Relaxed structures: Pm-3m ScF3(110) on I-42d CuInS2(110)

2 cells of ScF3(110) on 1 of CuInS2(110), with [1-1-1] along [1-11]; the film is strained by −2.6% and −3.6% in the plane and +2.5% along its normal. The learned potential PET-MAD placed the film on the substrate, for up to three pairs of terminations. DFT then relaxed up to 6 Å on each side of the interface, with the rest of the substrate held and the rest of the film rigid, and the same atoms of each slab alone.

The interface (12 Cu, 42 F, 12 In, 24 S and 14 Sc atoms), relaxed in r2SCAN+rVV10:
104
Lattice="6.7768 0 0 -2.3177 6.3681 0 0 0 56" pbc="T T F"
S 1.046 3.769 6.674
S 5.702 0.843 6.798
In 1.35 5.997 7.406
Cu -0.854 2.984 7.474
Cu 2.058 3.312 8.656
S 4.342 3.916 8.743
In 0.067 0.03 8.823
S 2.329 0.976 8.963
S 1.138 4.064 10.649
In 5.593 3.179 10.758
Cu 1.089 6.367 10.758
S 5.591 0.704 10.883
S 2.187 0.704 12.595
Cu 0 0 12.707
In 2.23 3.184 12.707
S 4.546 4.072 12.82
S 5.705 0.888 14.538
In 3.388 0 14.651
Cu -1.159 3.184 14.651
S 1.028 3.888 14.764
S 4.416 3.888 16.482
In 0 0 16.594
Cu 2.23 3.184 16.594
S 2.316 0.888 16.707
S 1.157 4.072 18.425
Cu 3.388 0 18.538
In -1.159 3.184 18.538
S 5.575 0.704 18.651
S 2.187 0.704 20.369
Cu 0 0 20.482
In 2.23 3.184 20.482
S 4.546 4.072 20.594
S 5.705 0.888 22.312
In 3.388 0 22.425
Cu -1.159 3.184 22.425
S 1.028 3.888 22.538
S 4.419 3.881 24.257
Cu 2.236 3.178 24.359
In -2.31 6.361 24.358
S 2.32 0.888 24.487
S 1.154 4.09 26.173
In -1.134 3.172 26.303
Cu 3.34 0.008 26.36
S 5.545 0.703 26.407
Cu -1.983 6.262 27.752
In 2.157 3.17 28.229
S 2.307 0.714 28.261
S 4.495 4.108 28.298
F 0.329 2.785 29.348
F 1.94 4.861 29.566
F 4.682 1.448 30.148
Sc 5.594 3.193 30.532
Sc 1.038 6.34 30.512
F -0.414 5.003 30.911
F 2.298 1.187 31.744
F 4.086 3.78 31.737
F -0.272 2.331 32.078
F 2.168 5.861 32.108
F -2.047 6.168 33.18
Sc 1.113 1.582 33.332
Sc 3.332 4.778 33.33
F 2.044 3.303 33.409
F 2.248 0.785 34.79
F -0.026 2.377 34.79
F 4.477 3.969 34.79
F 2.204 5.561 34.79
F 4.5 1.581 36.251
Sc 5.614 3.173 36.251
F -0.048 4.765 36.251
Sc 1.067 6.357 36.251
F 2.248 0.785 37.713
F -0.026 2.377 37.713
F 4.477 3.969 37.713
F 2.204 5.561 37.713
Sc 1.111 1.581 39.174
F 2.226 3.173 39.174
Sc 3.341 4.765 39.174
F 4.455 6.357 39.174
F 2.248 0.785 40.636
F -0.026 2.377 40.636
F 4.477 3.969 40.636
F 2.204 5.561 40.636
F 4.5 1.581 42.097
Sc 5.614 3.173 42.097
F -0.048 4.765 42.097
Sc 1.067 6.357 42.097
F 2.248 0.785 43.558
F -0.026 2.377 43.558
F 4.477 3.969 43.558
F 2.204 5.561 43.558
F 6.718 0.029 45.013
Sc 1.121 1.576 45.014
F 2.171 3.213 45.013
Sc 3.351 4.76 45.014
F -0.084 2.425 46.431
F 2.145 5.609 46.431
F 2.19 0.824 46.508
F 4.419 4.008 46.508
Sc -1.108 3.14 47.938
Sc 1.122 6.324 47.938
F 4.146 1.832 48.174
F -0.401 5.016 48.174
F -0.123 2.442 49.326
F 2.107 5.626 49.326

The strained slab of Pm-3m ScF3(110) alone (42 F and 14 Sc atoms), relaxed in r2SCAN+rVV10:
56
Lattice="6.7768 0 0 -2.3177 6.3681 0 0 0 33.6" pbc="T T F"
F -0.142 2.326 6.717
F 2.226 5.688 6.726
F -0.357 4.989 7.681
F 4.154 1.829 7.985
Sc -1.093 3.151 8.05
Sc 1.119 6.307 8.051
F 2.104 0.718 9.446
F 4.495 4.134 9.446
F 0.003 2.571 9.574
F 2.035 5.478 9.578
F 6.588 0.124 10.909
F 2.358 3.086 10.943
Sc 1.129 1.57 10.95
Sc 3.362 4.759 10.95
F 2.262 0.779 12.409
F -0.011 2.371 12.409
F 4.492 3.963 12.409
F 2.218 5.555 12.409
F 4.514 1.575 13.871
Sc -1.148 3.167 13.871
F -0.034 4.759 13.871
Sc 1.081 6.351 13.871
F 2.262 0.779 15.332
F -0.011 2.371 15.332
F 4.492 3.963 15.332
F 2.218 5.555 15.332
Sc 1.125 1.575 16.793
F 2.24 3.167 16.793
Sc 3.355 4.759 16.793
F -2.307 6.351 16.793
F 2.262 0.779 18.255
F -0.011 2.371 18.255
F 4.492 3.963 18.255
F 2.218 5.555 18.255
F 4.514 1.575 19.716
Sc -1.148 3.167 19.716
F -0.034 4.759 19.716
Sc 1.081 6.351 19.716
F 2.262 0.779 21.178
F -0.011 2.371 21.178
F 4.492 3.963 21.178
F 2.218 5.555 21.178
F 6.732 0.023 22.632
Sc 1.135 1.569 22.633
F 2.185 3.207 22.632
Sc 3.365 4.753 22.633
F 2.204 0.817 24.127
F -0.07 2.419 24.051
F 4.434 4.001 24.127
F 2.159 5.603 24.051
Sc -1.094 3.134 25.557
Sc 1.136 6.317 25.557
F 4.16 1.826 25.793
F -0.387 5.01 25.793
F -0.109 2.436 26.945
F 2.121 5.62 26.945
